Relaxed structures from a DFT study of these cases:
- bis(ethylcyclopentadienyl)ruthenium adsorbed on a full inhibitor layer of 1-hexyne (bound by BuCCH → C6H9* + ½ H2; 6.1 per nm²) on bare Cu(111)
- the reaction Ru(EtCp)2 → C14H17Ru* + H* (by C-H scission; Ru(EtCp)2 = bis(ethylcyclopentadienyl)ruthenium) at a full inhibitor layer of 1-hexyne (bound by BuCCH → C6H9* + ½ H2; 6.1 per nm²) on bare Cu(111)
- the reaction Ru(EtCp)2 → Ru(EtCp)* + EtCp* (Ru(EtCp)2 = bis(ethylcyclopentadienyl)ruthenium) at a full inhibitor layer of 1-hexyne (bound by BuCCH → C6H9* + ½ H2; 6.1 per nm²) on bare Cu(111)
- bis(ethylcyclopentadienyl)ruthenium adsorbed on a full inhibitor layer of 1-hexyne (bound by BuCCH → C6H9* + ½ H2; 6.1 per nm²), less one molecule per cell, on bare Cu(111)
- the reaction Ru(EtCp)2 → C14H17Ru* + H* (by C-H scission; Ru(EtCp)2 = bis(ethylcyclopentadienyl)ruthenium) at a full inhibitor layer of 1-hexyne (bound by BuCCH → C6H9* + ½ H2; 6.1 per nm²), less one molecule per cell, on bare Cu(111)

They can include metastable forms and reference structures, such as a clean host or a free molecule. Learned potentials proposed many of the starting structures, and made any amorphous part.

A slab (C68Cu108H99Ru), relaxed in r2SCAN+rVV10 with the first 54 atoms held:
276
Lattice="13.0813 0 0 -6.5407 11.3288 0 0 0 35" pbc="T T F"
Cu 2.907 0 6
Cu 7.267 0 6
Cu 11.628 0 6
Cu 0.727 1.259 6
Cu 5.087 1.259 6
Cu 9.448 1.259 6
Cu -1.454 2.518 6
Cu 2.907 2.518 6
Cu 7.267 2.518 6
Cu 0.727 3.776 6
Cu 5.087 3.776 6
Cu 9.448 3.776 6
Cu -1.454 5.035 6
Cu 2.907 5.035 6
Cu 7.267 5.035 6
Cu -3.634 6.294 6
Cu 0.727 6.294 6
Cu 5.087 6.294 6
Cu -1.454 7.553 6
Cu 2.907 7.553 6
Cu 7.267 7.553 6
Cu -3.634 8.811 6
Cu 0.727 8.811 6
Cu 5.087 8.811 6
Cu -5.814 10.07 6
Cu -1.453 10.07 6
Cu 2.907 10.07 6
Cu 1.454 0 8.055
Cu 5.814 0 8.055
Cu 10.174 0 8.055
Cu -0.727 1.259 8.055
Cu 3.634 1.259 8.055
Cu 7.994 1.259 8.055
Cu 1.454 2.518 8.055
Cu 5.814 2.518 8.055
Cu 10.174 2.518 8.055
Cu -0.727 3.776 8.055
Cu 3.634 3.776 8.055
Cu 7.994 3.776 8.055
Cu -2.907 5.035 8.055
Cu 1.454 5.035 8.055
Cu 5.814 5.035 8.055
Cu -0.727 6.294 8.055
Cu 3.634 6.294 8.055
Cu 7.994 6.294 8.055
Cu -2.907 7.553 8.055
Cu 1.454 7.553 8.055
Cu 5.814 7.553 8.055
Cu -5.087 8.811 8.055
Cu -0.727 8.811 8.055
Cu 3.634 8.811 8.055
Cu -2.907 10.07 8.055
Cu 1.454 10.07 8.055
Cu 5.814 10.07 8.055
Cu 2.175 1.252 10.069
Cu 6.536 1.252 10.068
Cu 10.897 1.252 10.068
Cu 0.001 2.508 10.126
Cu 4.361 2.508 10.126
Cu 8.722 2.506 10.124
Cu 2.173 3.762 10.126
Cu 6.533 3.761 10.125
Cu 10.895 3.762 10.124
Cu -0.005 5.029 10.068
Cu 4.356 5.029 10.068
Cu 8.716 5.029 10.068
Cu -2.18 6.285 10.127
Cu 2.181 6.284 10.126
Cu 6.541 6.284 10.125
Cu -0.008 7.538 10.126
Cu 4.353 7.538 10.126
Cu 8.714 7.538 10.126
Cu -2.185 8.805 10.068
Cu 2.175 8.805 10.068
Cu 6.536 8.805 10.068
Cu -4.36 10.061 10.127
Cu 0 10.061 10.126
Cu 4.361 10.061 10.126
Cu -2.189 11.315 10.127
Cu 2.172 11.314 10.126
Cu 6.533 11.315 10.126
Cu 2.902 0.001 12.176
Cu 7.263 0 12.174
Cu 11.623 0 12.174
Cu 0.732 1.247 12.152
Cu 5.092 1.248 12.152
Cu 9.453 1.245 12.151
Cu -1.446 2.514 12.151
Cu 2.913 2.514 12.153
Cu 7.274 2.513 12.151
Cu 0.723 3.776 12.173
Cu 5.083 3.775 12.172
Cu 9.446 3.77 12.165
Cu -1.45 5.024 12.151
Cu 2.912 5.023 12.152
Cu 7.272 5.022 12.151
Cu -3.629 6.29 12.152
Cu 0.732 6.292 12.153
Cu 5.093 6.291 12.152
Cu -1.459 7.554 12.175
Cu 2.903 7.551 12.173
Cu 7.263 7.551 12.171
Cu -3.63 8.8 12.152
Cu 0.731 8.8 12.152
Cu 5.092 8.8 12.151
Cu -5.809 10.068 12.152
Cu -1.448 10.068 12.152
Cu 2.913 10.066 12.152
C 2.258 1.138 13.601
C 6.619 1.135 13.598
C 10.979 1.14 13.597
C 0.078 4.909 13.598
C 4.441 4.91 13.597
C 8.807 4.895 13.591
C -2.104 8.691 13.599
C 2.259 8.684 13.598
C 6.62 8.686 13.595
C 1.972 1.839 14.586
C 6.33 1.833 14.583
C 10.71 1.847 14.582
C -0.208 5.624 14.572
C 4.171 5.62 14.579
C 8.518 5.613 14.561
C -2.387 9.396 14.581
C 1.973 9.389 14.58
C 6.345 9.392 14.579
H -0.09 7.41 15.641
H 0.546 2.814 15.749
H 2.099 3.611 15.677
H 6.447 3.606 15.674
H 10.888 3.597 15.704
C -0.542 6.413 15.74
C 8.177 6.397 15.729
H 7.096 6.598 15.722
H 4.338 7.387 15.673
H 8.656 7.383 15.655
H -3.806 10.378 15.747
H -2.249 11.166 15.674
H 2.092 11.162 15.67
H 6.494 11.157 15.678
C 1.628 2.621 15.755
C 5.987 2.611 15.756
C 10.39 2.619 15.765
H 4.903 2.791 15.76
H 9.314 2.839 15.768
C 3.847 6.407 15.751
H -1.627 6.587 15.756
H 2.769 6.622 15.75
C -2.726 10.179 15.752
C 1.631 10.168 15.751
C 6.019 10.169 15.756
H 0.547 10.35 15.755
H 4.938 10.366 15.766
H 11.87 1.718 17.049
H 0.996 5.623 17.029
C 8.577 5.708 17.039
C -0.092 5.752 17.049
H 7.529 9.328 17.047
H 1.603 0.933 17.097
H 5.989 0.922 17.098
H 10.324 0.903 17.066
H 3.121 1.801 17.08
H 7.503 1.798 17.059
C 2.034 1.94 17.069
C 6.415 1.932 17.064
C 10.789 1.896 17.058
H -0.513 4.741 17.103
H 3.785 4.721 17.095
H 8.135 4.705 17.067
H 5.33 5.539 17.055
H 9.663 5.556 17.051
C 4.248 5.713 17.059
H -2.762 8.49 17.093
H 1.635 8.477 17.089
H 6.005 8.472 17.084
H -1.234 9.34 17.065
H 3.146 9.358 17.059
C -2.319 9.492 17.062
C 2.057 9.488 17.059
C 6.443 9.475 17.057
H 7.061 6.634 18.246
H 8.577 7.501 18.226
H -0.103 7.562 18.212
C 10.398 2.649 18.321
C 1.596 2.721 18.3
C 5.992 2.711 18.301
H 4.905 2.848 18.286
H 9.317 2.838 18.308
H 0.508 2.852 18.275
H 10.871 3.64 18.32
H 2.016 3.733 18.258
H 6.418 3.72 18.258
C -0.499 6.543 18.283
C 3.852 6.509 18.295
C 8.147 6.493 18.269
H -1.59 6.651 18.298
H 2.771 6.685 18.276
H 4.313 7.503 18.251
C 6.033 10.25 18.301
C -2.739 10.278 18.296
C 1.625 10.263 18.296
H -3.824 10.436 18.27
H 0.536 10.388 18.28
H 4.947 10.396 18.292
H -2.295 11.28 18.258
H 2.038 11.278 18.25
H 6.464 11.256 18.261
H 10.302 0.911 19.616
H 11.858 1.738 19.645
H 7.493 1.906 19.649
C 10.777 1.896 19.589
C 2 2.049 19.606
C 6.407 2.032 19.6
H 9.64 5.7 19.62
H 1.063 5.816 19.606
C 4.238 5.819 19.596
C 8.553 5.818 19.569
C -0.028 5.896 19.578
H 7.534 9.438 19.647
H 3.134 9.48 19.647
C -2.353 9.592 19.599
C 2.047 9.593 19.596
C 6.448 9.566 19.597
H 1.571 1.046 19.683
H 5.96 1.038 19.686
H 3.087 1.945 19.677
H 3.766 4.835 19.675
H 8.117 4.818 19.652
H -0.429 4.883 19.681
H 5.319 5.666 19.657
H -2.815 8.603 19.677
H 1.612 8.594 19.684
H 5.999 8.572 19.681
H -1.27 9.452 19.669
H 8.237 6.397 20.439
H 10.482 2.439 20.487
H 1.659 2.622 20.472
H 6.098 2.614 20.471
H 3.934 6.406 20.466
H -0.343 6.47 20.454
H 6.14 10.147 20.47
H -2.672 10.175 20.467
H 1.732 10.174 20.466
H -2.217 5.12 21.381
H 8.41 3.044 21.787
H -3.114 7.217 22.121
C -1.994 4.405 22.158
H 0.245 4.433 22.249
H -4.363 8.467 22.249
H 8.358 4.701 22.34
C 8.637 3.688 22.647
C -0.691 4.035 22.611
C -3.506 8.016 22.754
H -2.734 8.782 22.837
C 10.113 3.654 22.889
C -0.851 3.052 23.634
H 6.728 3.339 23.61
C 10.831 2.816 23.804
C 7.792 3.252 23.835
H 8.34 6.781 24.023
H -0.916 7.669 23.995
H 7.988 2.212 24.101
C -3.899 7.474 24.122
H -0.057 2.574 24.186
Ru -1.817 4.908 24.262
H 10.392 2.127 24.509
H 8.013 3.868 24.709
C -1.381 6.996 24.699
H -4.261 8.301 24.747
C -2.79 6.776 24.847
C -0.691 6.17 25.639
H 0.379 6.111 25.766
C -2.955 5.808 25.888
H 9.179 5.434 26.249
C -1.666 5.434 26.377
H -1.466 4.721 27.161

A slab (C68Cu108H99Ru), relaxed in r2SCAN+rVV10 with the first 54 atoms held:
276
Lattice="13.0813 0 0 -6.5407 11.3288 0 0 0 35" pbc="T T F"
Cu 2.907 0 6
Cu 7.267 0 6
Cu 11.628 0 6
Cu 0.727 1.259 6
Cu 5.087 1.259 6
Cu 9.448 1.259 6
Cu -1.454 2.518 6
Cu 2.907 2.518 6
Cu 7.267 2.518 6
Cu 0.727 3.776 6
Cu 5.087 3.776 6
Cu 9.448 3.776 6
Cu -1.454 5.035 6
Cu 2.907 5.035 6
Cu 7.267 5.035 6
Cu -3.634 6.294 6
Cu 0.727 6.294 6
Cu 5.087 6.294 6
Cu -1.454 7.553 6
Cu 2.907 7.553 6
Cu 7.267 7.553 6
Cu -3.634 8.811 6
Cu 0.727 8.811 6
Cu 5.087 8.811 6
Cu -5.814 10.07 6
Cu -1.453 10.07 6
Cu 2.907 10.07 6
Cu 1.454 0 8.055
Cu 5.814 0 8.055
Cu 10.174 0 8.055
Cu -0.727 1.259 8.055
Cu 3.634 1.259 8.055
Cu 7.994 1.259 8.055
Cu 1.454 2.518 8.055
Cu 5.814 2.518 8.055
Cu 10.174 2.518 8.055
Cu -0.727 3.776 8.055
Cu 3.634 3.776 8.055
Cu 7.994 3.776 8.055
Cu -2.907 5.035 8.055
Cu 1.454 5.035 8.055
Cu 5.814 5.035 8.055
Cu -0.727 6.294 8.055
Cu 3.634 6.294 8.055
Cu 7.994 6.294 8.055
Cu -2.907 7.553 8.055
Cu 1.454 7.553 8.055
Cu 5.814 7.553 8.055
Cu -5.087 8.811 8.055
Cu -0.727 8.811 8.055
Cu 3.634 8.811 8.055
Cu -2.907 10.07 8.055
Cu 1.454 10.07 8.055
Cu 5.814 10.07 8.055
Cu 2.174 1.253 10.066
Cu 6.534 1.253 10.066
Cu 10.895 1.253 10.066
Cu 0 2.511 10.123
Cu 4.359 2.51 10.123
Cu 8.719 2.509 10.121
Cu 2.172 3.764 10.123
Cu 6.532 3.764 10.124
Cu 10.894 3.763 10.12
Cu -0.006 5.029 10.066
Cu 4.354 5.029 10.066
Cu 8.714 5.029 10.066
Cu -2.182 6.286 10.122
Cu 2.18 6.286 10.123
Cu 6.539 6.287 10.123
Cu -0.008 7.539 10.122
Cu 4.352 7.54 10.123
Cu 8.713 7.54 10.123
Cu -2.187 8.806 10.066
Cu 2.173 8.805 10.066
Cu 6.534 8.806 10.066
Cu -4.362 10.063 10.123
Cu -0.002 10.063 10.123
Cu 4.359 10.063 10.123
Cu -2.188 11.316 10.123
Cu 2.171 11.315 10.123
Cu 6.532 11.317 10.123
Cu 0.721 1.249 12.147
Cu 5.082 1.249 12.149
Cu 9.442 1.245 12.147
Cu 2.907 2.509 12.149
Cu 7.268 2.509 12.148
Cu 11.63 2.509 12.146
Cu -1.458 5.024 12.147
Cu 2.901 5.024 12.149
Cu 7.26 5.025 12.149
Cu 0.727 6.285 12.148
Cu 5.087 6.287 12.148
Cu 9.448 6.286 12.148
Cu -3.639 8.801 12.148
Cu 0.719 8.8 12.148
Cu 5.08 8.802 12.147
Cu -1.455 10.063 12.149
Cu 2.905 10.06 12.149
Cu 7.268 10.065 12.147
Cu 2.899 0 12.169
Cu 7.259 -0.001 12.169
Cu 11.618 -0.001 12.17
Cu 0.72 3.776 12.169
Cu 5.078 3.775 12.169
Cu 9.444 3.769 12.159
Cu -1.461 7.549 12.165
Cu 2.898 7.551 12.169
Cu 7.259 7.553 12.167
C 2.243 1.13 13.593
C 6.607 1.129 13.593
C 10.967 1.134 13.591
C 0.065 4.907 13.593
C 4.426 4.905 13.593
C 8.798 4.888 13.583
C -2.111 8.674 13.589
C 2.242 8.679 13.593
C 6.608 8.685 13.588
C 8.363 5.557 14.534
C 1.83 1.764 14.577
C 6.2 1.772 14.574
C 10.575 1.79 14.57
C -0.34 5.541 14.579
C 4.029 5.556 14.573
C -2.505 9.332 14.565
C 1.825 9.318 14.571
C 6.198 9.342 14.558
H 6.796 6.379 15.635
C 5.747 2.494 15.745
C 10.133 2.514 15.744
H 0.277 2.585 15.698
H 4.654 2.601 15.7
H 9.047 2.666 15.683
H 1.768 3.497 15.733
H 6.142 3.519 15.708
H 10.57 3.522 15.732
H -1.891 6.341 15.719
C 3.593 6.287 15.745
C 7.888 6.276 15.698
H 2.509 6.454 15.681
H -0.421 7.286 15.715
H 4.043 7.289 15.73
H 8.28 7.302 15.675
C 1.362 10.034 15.743
C -2.942 10.059 15.739
C 5.745 10.061 15.731
H -4.026 10.224 15.676
H 0.272 10.159 15.679
H 4.651 10.155 15.694
H -2.493 11.063 15.728
H 1.774 11.052 15.726
H 6.128 11.09 15.692
C 1.369 2.474 15.752
C -0.796 6.254 15.755
H 10.048 0.793 17.042
H 7.893 4.559 17.003
C 8.28 5.585 17.009
H -3.055 8.346 17.047
H 5.795 8.354 17.047
C -2.589 9.338 17.046
C 6.175 9.382 17.038
H 1.353 0.76 17.062
H 5.752 0.799 17.08
H 11.579 1.638 17.083
H 2.855 1.657 17.087
H 7.25 1.704 17.076
C 1.765 1.776 17.06
C 6.159 1.816 17.059
C 10.495 1.795 17.05
H -0.735 4.552 17.08
H 3.46 4.587 17.069
H 5.022 5.373 17.075
H 0.731 5.506 17.082
H 9.371 5.492 17.056
C -0.362 5.582 17.065
C 3.945 5.57 17.056
H 1.309 8.324 17.058
H -1.508 9.162 17.076
H 2.826 9.195 17.089
C 1.739 9.332 17.055
H 7.267 9.298 17.054
H 8.962 2.716 18.24
H 6.103 3.604 18.247
C 7.768 6.318 18.239
H 6.677 6.406 18.178
H 8.149 7.347 18.236
H 0.189 10.23 18.244
H 4.601 10.211 18.245
H -4.1 10.294 18.237
C 1.297 2.527 18.298
C 10.044 2.547 18.294
H 0.206 2.637 18.263
C 5.699 2.586 18.288
H 4.609 2.701 18.256
H 1.697 3.547 18.276
H 10.498 3.546 18.301
C -0.85 6.325 18.3
H -1.944 6.393 18.274
C 3.543 6.366 18.289
H 2.465 6.561 18.258
H -0.49 7.36 18.267
H 4.022 7.351 18.254
C -3.02 10.115 18.281
C 1.277 10.097 18.286
C 5.694 10.122 18.277
H -2.556 11.108 18.266
H 1.698 11.109 18.262
H 6.075 11.149 18.259
H 7.816 4.587 19.543
C 8.157 5.627 19.536
H 9.944 0.811 19.592
C 1.701 1.844 19.597
C 10.387 1.811 19.583
C 6.108 1.924 19.597
C -0.405 5.669 19.6
C 3.9 5.667 19.595
H -3.131 8.413 19.628
H 5.728 8.416 19.617
C -2.671 9.406 19.582
C 1.66 9.412 19.591
C 6.114 9.439 19.572
H 1.283 0.835 19.66
H 5.688 0.917 19.679
H 11.469 1.688 19.691
H 2.789 1.75 19.672
H 7.196 1.83 19.67
H -0.756 4.634 19.657
H 3.416 4.688 19.664
H 4.979 5.504 19.675
H 0.686 5.644 19.677
H 9.243 5.615 19.669
H 1.219 8.413 19.657
H -1.589 9.266 19.678
H 2.745 9.294 19.67
H 7.204 9.38 19.651
H 7.729 6.123 20.409
H 5.745 9.976 20.449
H 10.022 2.344 20.463
H 1.354 2.403 20.469
H 5.764 2.499 20.46
H -0.79 6.203 20.473
H 3.589 6.256 20.46
H -3.013 9.971 20.452
H 1.323 9.985 20.458
H -2.465 4.564 21.376
H 8.352 7.972 21.612
H 5.993 7.591 21.872
H 8.013 4.167 21.971
H -2.125 8.257 22.216
C 10.2 4.451 22.364
H 6.282 5.995 22.565
C -4.308 7.94 22.605
C 8.823 4.246 22.681
C 5.867 6.984 22.771
H 4.795 6.879 22.948
C -2.924 8.095 22.924
C -2.151 4.476 23.589
Ru 9.49 6.12 23.587
H -1.085 4.613 23.69
C 8.042 7.751 23.822
C 6.559 7.619 23.971
C 8.689 4.143 24.102
H 6.133 8.616 24.145
H 6.584 4.288 24.285
C -2.788 8.007 24.341
C 10.002 4.289 24.658
H 7.252 2.766 24.833
C 7.42 3.851 24.84
H 6.347 7.038 24.873
C -4.089 7.795 24.892
H -1.867 8.088 24.898
H 10.251 4.263 25.708
H -4.323 7.695 25.941
C 7.406 4.352 26.278
H 7.604 5.425 26.313
H 6.439 4.162 26.747
H 8.167 3.853 26.88

A slab (C62Cu108H90Ru), relaxed in r2SCAN+rVV10 with the first 54 atoms held:
261
Lattice="13.0813 0 0 -6.5407 11.3288 0 0 0 32.5" pbc="T T F"
Cu 2.907 0 6
Cu 7.267 0 6
Cu 11.628 0 6
Cu 0.727 1.259 6
Cu 5.087 1.259 6
Cu 9.448 1.259 6
Cu -1.454 2.518 6
Cu 2.907 2.518 6
Cu 7.267 2.518 6
Cu 0.727 3.776 6
Cu 5.087 3.776 6
Cu 9.448 3.776 6
Cu -1.454 5.035 6
Cu 2.907 5.035 6
Cu 7.267 5.035 6
Cu -3.634 6.294 6
Cu 0.727 6.294 6
Cu 5.087 6.294 6
Cu -1.454 7.553 6
Cu 2.907 7.553 6
Cu 7.267 7.553 6
Cu -3.634 8.811 6
Cu 0.727 8.811 6
Cu 5.087 8.811 6
Cu -5.814 10.07 6
Cu -1.453 10.07 6
Cu 2.907 10.07 6
Cu 1.454 0 8.056
Cu 5.814 0 8.056
Cu 10.174 0 8.056
Cu -0.727 1.259 8.056
Cu 3.634 1.259 8.056
Cu 7.994 1.259 8.056
Cu 1.454 2.518 8.056
Cu 5.814 2.518 8.056
Cu 10.174 2.518 8.056
Cu -0.727 3.776 8.056
Cu 3.634 3.776 8.056
Cu 7.994 3.776 8.056
Cu -2.907 5.035 8.056
Cu 1.454 5.035 8.056
Cu 5.814 5.035 8.056
Cu -0.727 6.294 8.056
Cu 3.634 6.294 8.056
Cu 7.994 6.294 8.056
Cu -2.907 7.553 8.056
Cu 1.454 7.553 8.056
Cu 5.814 7.553 8.056
Cu -5.087 8.811 8.056
Cu -0.727 8.811 8.056
Cu 3.634 8.811 8.056
Cu -2.907 10.07 8.056
Cu 1.454 10.07 8.056
Cu 5.814 10.07 8.056
Cu 10.894 1.249 10.053
Cu 2.182 1.25 10.074
Cu 6.54 1.251 10.074
Cu 0.007 2.498 10.107
Cu 4.358 2.5 10.13
Cu 8.702 2.524 10.101
Cu 2.176 3.764 10.125
Cu 6.526 3.765 10.132
Cu 10.88 3.78 10.112
Cu -0.006 5.02 10.062
Cu 4.355 5.029 10.069
Cu 8.715 5.034 10.075
Cu -2.186 6.285 10.13
Cu 2.172 6.28 10.138
Cu 6.533 6.28 10.125
Cu -0.009 7.542 10.14
Cu 4.343 7.541 10.136
Cu 8.711 7.543 10.128
Cu -2.181 8.803 10.073
Cu 2.172 8.799 10.073
Cu 6.535 8.806 10.071
Cu 4.349 10.041 10.109
Cu -4.363 10.052 10.132
Cu -0.001 10.053 10.143
Cu -6.528 11.314 10.1
Cu -2.186 11.318 10.13
Cu 2.159 11.308 10.112
Cu 11.617 0.03 12.071
Cu 9.477 1.27 12.074
Cu 11.607 2.486 12.095
Cu 0.709 3.748 12.142
Cu 2.895 0.012 12.162
Cu 7.272 0.012 12.185
Cu 0.7 1.246 12.189
Cu 5.118 1.251 12.175
Cu 2.921 2.524 12.154
Cu 7.288 2.533 12.159
Cu 5.073 3.786 12.168
Cu 9.449 3.756 12.198
Cu -1.457 5.008 12.159
Cu 2.913 5.028 12.168
Cu 7.282 5.027 12.162
Cu -3.629 6.306 12.155
Cu 0.707 6.269 12.161
Cu 5.09 6.315 12.152
Cu -1.464 7.561 12.185
Cu 2.872 7.566 12.191
Cu 7.249 7.564 12.157
Cu -3.615 8.805 12.171
Cu 0.755 8.794 12.198
Cu 5.088 8.816 12.17
Cu -5.809 10.093 12.158
Cu -1.435 10.085 12.16
Cu 2.93 10.115 12.155
C 6.529 1.243 13.606
C 2.1 1.251 13.576
C -0.112 4.97 13.564
C 4.362 4.993 13.581
C 8.7 4.996 13.582
C -2.237 8.815 13.598
C 2.186 8.816 13.626
C 6.496 8.782 13.578
C 2.659 1.841 14.52
C 4.68 5.711 14.547
C 9.032 5.706 14.55
C 6.969 9.428 14.53
H 9.671 0.761 14.642
C 6.932 1.884 14.593
C -1.755 9.411 14.578
C 2.574 9.45 14.625
H 4.634 11.198 14.631
C 0.373 5.009 14.703
H -0.654 2.027 15.231
H 10.902 2.892 15.24
C 10.345 0.177 15.282
H 4.342 2.365 15.622
H 3.062 3.545 15.638
H 6.076 6.792 15.643
H -4.084 7.492 15.612
H -4.508 10.148 15.635
C 3.248 2.465 15.684
H 8.453 2.789 15.699
H 6.92 3.62 15.73
C -3.681 6.474 15.719
C 5.017 6.506 15.707
H -2.591 6.595 15.727
H 4.459 7.453 15.654
C -5.607 10.118 15.695
C -1.221 10.088 15.742
H -0.123 10.065 15.687
C 3.057 10.243 15.743
H -5.924 11.169 15.657
H -1.491 11.151 15.678
C 7.37 2.616 15.764
C 11.574 2.293 15.865
H 1.884 5.694 15.931
C 0.907 5.201 16.026
H -0.344 6.915 16.3
C 10.873 1.053 16.407
H 3.718 9.632 16.375
H 2.213 10.531 16.387
H 1.083 4.236 16.521
H -1.146 2.93 16.677
C -0.03 6.051 16.894
H 11.565 0.476 17.035
H 1.639 1.889 17.006
C 2.736 1.883 17.008
C 4.735 5.798 17.036
H 7.831 5.762 17.013
C 8.924 5.849 17.036
H 7.325 8.428 17.029
C 7.026 9.481 17.015
H 3.033 0.83 17.069
H 7.509 0.949 17.128
H 10.049 1.35 17.07
H 5.942 1.721 17.101
C 7.017 1.927 17.087
H 9.311 4.827 17.112
H 5.307 4.863 17.075
H -0.929 5.462 17.103
H 3.681 5.504 17.074
H -2.795 9.465 17.072
C -1.701 9.502 17.075
H 5.931 9.486 17.061
H 2.356 7.424 17.214
H -1.368 8.465 17.161
H 1.071 8.556 17.599
C 1.6 7.672 17.963
H 4.341 2.79 18.106
H -3.997 7.702 18.127
H -5.733 11.271 18.128
C 3.262 2.642 18.219
H 2.832 3.651 18.23
H 6.996 3.77 18.189
C 0.628 6.52 18.186
C 5.065 6.658 18.246
H 6.13 6.905 18.235
H 4.537 7.616 18.167
C -5.485 10.209 18.221
H -4.391 10.167 18.19
H -0.125 10.397 18.238
H -1.604 11.324 18.208
C 7.397 2.756 18.307
H 8.487 2.869 18.348
C -3.728 6.648 18.261
H -2.634 6.633 18.332
C -1.217 10.301 18.277
H 1.144 5.677 18.664
H 0.269 3.466 18.864
H -0.145 6.835 18.894
H 2.12 7.944 18.884
H 3.961 10.545 18.93
H 9.026 0.165 18.997
C -0.606 3.079 19.366
H -0.216 0.875 19.469
H 3.369 0.928 19.548
C 2.974 1.948 19.543
H 5.802 2.059 19.605
C 6.889 2.166 19.616
H 3.625 5.775 19.601
C 4.699 5.977 19.558
C 8.738 6.12 19.55
H 7.653 6.246 19.55
C -1.627 9.685 19.607
H 6.011 9.687 19.609
C 7.103 9.662 19.552
C 3.165 10.886 19.596
C -0.862 1.709 19.682
H 1.902 1.89 19.746
H 5.217 5.019 19.663
H 8.936 5.054 19.666
H 7.412 8.623 19.689
H -1.19 8.69 19.729
H -2.713 9.575 19.677
H 7.31 1.175 19.801
C -1.715 3.848 19.833
H -1.82 4.919 19.753
H 2.617 10.009 19.948
C 10.952 1.616 20.34
H 3.433 2.484 20.377
C 10.429 2.946 20.43
H 4.957 6.595 20.421
H 9.133 6.636 20.429
H -5.587 10.239 20.394
H -1.299 10.298 20.45
H 7.148 2.801 20.467
C 10.276 0.354 20.772
H 9.49 3.213 20.89
H 0.366 6.077 21.087
H 2.286 4.404 21.207
H 1.951 6.84 21.282
H 4.448 11.056 21.317
H 9.477 0.603 21.477
Ru -0.772 2.852 21.528
C 1.215 6.193 21.763
C 1.819 4.835 22.097
H 1.858 1.888 22.34
C 0.828 3.853 22.643
C 1.003 2.433 22.715
H 0.864 6.703 22.662
H 2.626 4.967 22.829
C -0.435 4.151 23.25
H -0.872 5.133 23.348
C -0.137 1.864 23.361
H -0.298 0.815 23.559
C -1.029 2.929 23.69
H 11.097 2.829 24.181
